Relaxed structures: Pm-3m SrTl(100) on Fm-3m TiN(100)

5 cells of SrTl(100) on 9 of TiN(100), with [02-1] along [011]; the film is strained by −0.4% and −0.4% in the plane and +0.5% along its normal. The learned potential PET-MAD placed the film on the substrate, for up to three pairs of terminations. DFT then relaxed up to 6 Å on each side of the interface, with the rest of the substrate held and the rest of the film rigid, and the same atoms of each slab alone.

The interface (54 N, 15 Sr, 54 Ti and 15 Tl atoms), relaxed in r2SCAN+rVV10:
138
Lattice="8.9787 0 0 0 8.9787 0 0 0 38.4" pbc="T T F"
N 0.001 0 7.515
N 2.994 0 7.515
N 5.987 0 7.515
N 0.001 2.993 7.515
N 2.994 2.993 7.515
N 5.987 2.993 7.515
N 0.001 5.985 7.515
N 2.994 5.985 7.515
N 5.987 5.985 7.515
Ti 1.496 1.494 7.697
Ti 4.489 1.494 7.697
Ti 7.482 1.494 7.697
Ti 1.496 4.487 7.697
Ti 4.489 4.487 7.697
Ti 7.482 4.487 7.697
Ti 1.496 7.48 7.697
Ti 4.489 7.48 7.697
Ti 7.482 7.48 7.697
N 1.496 1.495 9.678
N 4.489 1.495 9.678
N 7.482 1.495 9.678
Ti 2.991 2.991 9.698
Ti 5.984 2.991 9.698
Ti 8.976 2.991 9.698
N 1.496 4.488 9.678
N 4.489 4.488 9.678
N 7.482 4.488 9.678
Ti 2.991 5.984 9.698
Ti 5.984 5.984 9.698
Ti 8.976 5.984 9.698
N 1.496 7.481 9.678
N 4.489 7.481 9.678
N 7.482 7.481 9.678
Ti 2.991 8.977 9.698
Ti 5.984 8.977 9.698
Ti 8.976 8.977 9.698
Ti 1.494 1.496 11.778
Ti 4.487 1.496 11.778
Ti 7.48 1.496 11.778
N -0.001 2.992 11.808
N 2.992 2.992 11.808
N 5.985 2.992 11.808
Ti 1.494 4.489 11.778
Ti 4.487 4.489 11.778
Ti 7.48 4.489 11.778
N -0.001 5.984 11.808
N 2.992 5.984 11.808
N 5.985 5.984 11.808
Ti 1.494 7.482 11.778
Ti 4.487 7.482 11.778
Ti 7.48 7.482 11.778
N -0.001 8.977 11.808
N 2.992 8.977 11.808
N 5.985 8.977 11.808
Ti 2.986 0.002 13.923
Ti 5.984 0 13.903
N 1.494 1.498 13.877
N 4.489 1.496 13.869
N 7.481 1.495 13.868
Ti 2.994 2.991 13.913
Ti 5.988 2.998 13.922
Ti 8.976 2.99 13.913
N 1.495 4.489 13.86
N 4.485 4.488 13.877
N 7.483 4.49 13.877
Ti 2.993 5.988 13.913
Ti 5.981 5.98 13.923
Ti 8.975 5.987 13.913
N 1.496 7.479 13.877
N 4.488 7.483 13.869
N 7.479 7.482 13.869
Ti 0.004 8.975 13.922
Ti 1.493 4.491 15.937
N 3.001 0.008 16.03
N 5.984 0.001 15.966
Ti 1.484 1.463 15.973
Ti 4.479 1.515 15.953
Ti 7.5 1.505 15.951
N 2.981 2.994 16.004
N 5.992 2.983 16.028
N 8.977 3.002 16.005
Ti 4.521 4.477 15.973
Ti 7.449 4.502 15.974
N 0.007 5.987 16.006
N 2.992 5.976 16.005
N 5.976 5.996 16.03
Ti 1.509 7.514 15.974
Ti 4.468 7.477 15.954
Ti 7.486 7.462 15.953
N 8.967 8.97 16.027
Ti 5.986 0.005 17.886
Ti 3.02 0.04 18.02
Ti 2.955 2.992 17.956
Ti 6.025 2.963 18.015
Ti 8.976 3.026 17.959
Ti 0.03 5.989 17.96
Ti 2.994 5.952 17.958
Ti 5.945 6.014 18.019
Ti 8.947 8.938 18.014
N 1.496 4.491 18.148
N 1.471 1.517 18.249
N 4.513 1.5 18.215
N 7.484 1.471 18.21
N 4.466 4.465 18.248
N 7.501 4.511 18.25
N 1.517 7.461 18.249
N 4.488 7.509 18.22
N 7.453 7.483 18.215
Sr 0.721 1.711 20.897
Sr 4.236 3.687 20.891
Sr 7.723 5.203 20.904
Sr 2.238 7.202 20.898
Sr 5.968 8.903 20.855
Tl 3.372 0.865 22.772
Tl 6.867 2.55 22.773
Tl 1.496 4.449 22.793
Tl 5.064 6.322 22.785
Tl 8.579 8.04 22.785
Sr 0.599 1.741 24.772
Sr 4.194 3.559 24.775
Sr 7.755 5.329 24.77
Sr 2.369 7.158 24.773
Sr 5.971 8.933 24.824
Tl 3.28 0.855 26.736
Tl 6.871 2.65 26.736
Tl 1.484 4.446 26.736
Tl 5.076 6.242 26.736
Tl 8.667 8.038 26.736
Sr 0.587 1.751 28.697
Sr 4.178 3.547 28.697
Sr 7.769 5.342 28.697
Sr 2.382 7.138 28.697
Sr 5.974 8.934 28.697
Tl 3.282 0.848 30.671
Tl 6.874 2.644 30.671
Tl 1.486 4.44 30.671
Tl 5.078 6.236 30.671
Tl 8.669 8.031 30.671

The strained slab of Pm-3m SrTl(100) alone (15 Sr and 15 Tl atoms), relaxed in r2SCAN+rVV10:
30
Lattice="8.9787 0 0 0 8.9787 0 0 0 24" pbc="T T F"
Sr 0.59 1.761 7.143
Sr 4.182 3.558 7.141
Sr 7.773 5.351 7.143
Sr 2.384 7.149 7.142
Sr 5.977 8.943 7.137
Tl 3.286 0.863 8.964
Tl 6.873 2.656 8.964
Tl 1.489 4.455 8.964
Tl 5.079 6.252 8.965
Tl 8.668 8.047 8.965
Sr 0.59 1.761 11.058
Sr 4.181 3.557 11.058
Sr 7.772 5.35 11.057
Sr 2.383 7.148 11.058
Sr 5.976 8.943 11.058
Tl 3.282 0.863 13.093
Tl 6.874 2.659 13.093
Tl 1.487 4.454 13.093
Tl 5.078 6.25 13.093
Tl 8.67 8.046 13.093
Sr 0.589 1.759 15.055
Sr 4.181 3.555 15.055
Sr 7.772 5.35 15.055
Sr 2.385 7.146 15.055
Sr 5.976 8.942 15.055
Tl 3.285 0.857 17.029
Tl 6.876 2.652 17.029
Tl 1.489 4.448 17.029
Tl 5.081 6.244 17.029
Tl 8.672 8.039 17.029

The interface (54 N, 15 Sr, 54 Ti and 15 Tl atoms), relaxed in r2SCAN+rVV10:
138
Lattice="8.9787 0 0 0 8.9787 0 0 0 38.4" pbc="T T F"
N 0.001 0 7.594
N 2.994 0 7.594
N 5.987 0 7.594
N 0.001 2.993 7.594
N 2.994 2.993 7.594
N 5.987 2.993 7.594
N 0.001 5.985 7.594
N 2.994 5.985 7.594
N 5.987 5.985 7.594
Ti 1.496 1.494 7.777
Ti 4.489 1.494 7.777
Ti 7.482 1.494 7.777
Ti 1.496 4.487 7.777
Ti 4.489 4.487 7.777
Ti 7.482 4.487 7.777
Ti 1.496 7.48 7.777
Ti 4.489 7.48 7.777
Ti 7.482 7.48 7.777
N 1.496 1.495 9.758
N 4.489 1.495 9.758
N 7.482 1.495 9.758
Ti 2.991 2.991 9.778
Ti 5.984 2.991 9.778
Ti 8.976 2.991 9.778
N 1.496 4.488 9.758
N 4.489 4.488 9.758
N 7.482 4.488 9.758
Ti 2.991 5.984 9.778
Ti 5.984 5.984 9.778
Ti 8.976 5.984 9.778
N 1.496 7.481 9.758
N 4.489 7.481 9.758
N 7.482 7.481 9.758
Ti 2.991 8.977 9.778
Ti 5.984 8.977 9.778
Ti 8.976 8.977 9.778
Ti 1.494 1.496 11.858
Ti 4.487 1.496 11.858
Ti 7.48 1.496 11.858
N -0.001 2.992 11.887
N 2.992 2.992 11.887
N 5.985 2.992 11.887
Ti 1.494 4.489 11.858
Ti 4.487 4.489 11.858
Ti 7.48 4.489 11.858
N -0.001 5.984 11.887
N 2.992 5.984 11.887
N 5.985 5.984 11.887
Ti 1.494 7.482 11.858
Ti 4.487 7.482 11.858
Ti 7.48 7.482 11.858
N -0.001 8.977 11.887
N 2.992 8.977 11.887
N 5.985 8.977 11.887
Ti 2.991 0 13.989
Ti 5.985 -0.001 13.982
Ti 8.976 0 13.983
N 1.496 1.496 13.957
N 4.487 1.495 13.955
N 7.48 1.498 13.954
Ti -0.001 2.989 13.987
Ti 2.991 2.994 13.981
Ti 5.98 2.992 13.986
N 1.493 4.489 13.954
N 4.489 4.489 13.954
N 7.48 4.489 13.967
Ti 0.001 5.987 13.986
Ti 2.991 5.984 13.982
Ti 5.983 5.99 13.986
N 1.495 7.483 13.957
N 4.486 7.482 13.956
N 7.481 7.481 13.954
N -0.001 -0.001 16.107
N 2.991 0 16.112
N 5.982 0.002 16.105
Ti 1.482 1.505 16.059
Ti 4.492 1.507 16.056
Ti 7.475 1.493 16.053
N 2.99 2.993 16.105
N 5.981 2.999 16.119
N 8.97 2.991 16.12
Ti 1.496 4.483 16.052
Ti 4.482 4.496 16.052
Ti 7.481 4.491 16.088
N -0.001 5.981 16.12
N 2.991 5.987 16.107
N 5.989 5.987 16.119
Ti 1.488 7.47 16.058
Ti 4.5 7.478 16.057
Ti 7.485 7.487 16.052
Ti 2.994 0.003 18.107
Ti 6.003 0.022 18.124
Ti 0.006 2.963 18.137
Ti 2.969 3.011 18.125
Ti 5.946 2.98 18.136
Ti 0.03 5.997 18.138
Ti 3.011 5.967 18.124
Ti 5.97 6.022 18.137
Ti 8.959 8.957 18.125
N 1.497 1.496 18.179
N 4.487 1.496 18.177
N 7.462 1.496 18.195
N 1.493 4.474 18.197
N 4.486 4.508 18.194
N 7.48 4.489 18.186
N 1.494 7.486 18.18
N 4.485 7.481 18.177
N 7.496 7.484 18.199
Tl 7.448 4.503 20.637
Tl 0.736 0.991 20.86
Tl 3.876 2.328 20.903
Tl 2.064 6.76 20.87
Tl 5.196 8.129 20.877
Sr 8.207 7.242 22.531
Sr 6.689 1.839 22.592
Sr 1.165 3.786 22.584
Sr 4.761 5.311 22.586
Sr 2.949 0.048 23.118
Tl 0.196 0.975 24.704
Tl 3.895 2.81 24.689
Tl 7.45 4.552 24.706
Tl 2.011 6.279 24.704
Tl 5.724 8.092 24.691
Sr 2.956 0.052 26.69
Sr 6.548 1.847 26.69
Sr 1.161 3.643 26.69
Sr 4.752 5.439 26.69
Sr 8.344 7.235 26.69
Tl 0.263 0.951 28.827
Tl 3.855 2.747 28.827
Tl 7.446 4.543 28.827
Tl 2.059 6.338 28.827
Tl 5.651 8.134 28.827
Sr 2.955 0.048 30.677
Sr 6.547 1.844 30.677
Sr 1.16 3.639 30.677
Sr 4.751 5.435 30.677
Sr 8.343 7.231 30.677

The strained slab of Pm-3m SrTl(100) alone (15 Sr and 15 Tl atoms), relaxed in r2SCAN+rVV10:
30
Lattice="8.9787 0 0 0 8.9787 0 0 0 24" pbc="T T F"
Tl 3.846 2.375 6.945
Tl 7.47 5.126 6.997
Tl 0.391 0.619 7.162
Tl 1.674 6.467 7.152
Tl 5.874 8.211 7.16
Sr 1.142 3.615 9.001
Sr 4.674 5.418 9.015
Sr 6.577 1.94 9.096
Sr 2.998 0.015 9.236
Sr 8.316 7.276 9.435
Tl 0.274 1.056 11.109
Tl 3.832 2.791 11.062
Tl 7.416 4.513 11.1
Tl 2.1 6.255 11.1
Tl 5.601 8.139 11.124
Sr 2.947 0.061 13.131
Sr 6.538 1.857 13.131
Sr 1.151 3.653 13.131
Sr 4.743 5.449 13.131
Sr 8.334 7.244 13.131
Tl 0.254 0.961 15.268
Tl 3.845 2.757 15.268
Tl 7.437 4.552 15.268
Tl 2.05 6.348 15.268
Tl 5.641 8.144 15.268
Sr 2.946 0.058 17.118
Sr 6.537 1.853 17.118
Sr 1.15 3.649 17.118
Sr 4.742 5.445 17.118
Sr 8.333 7.241 17.118
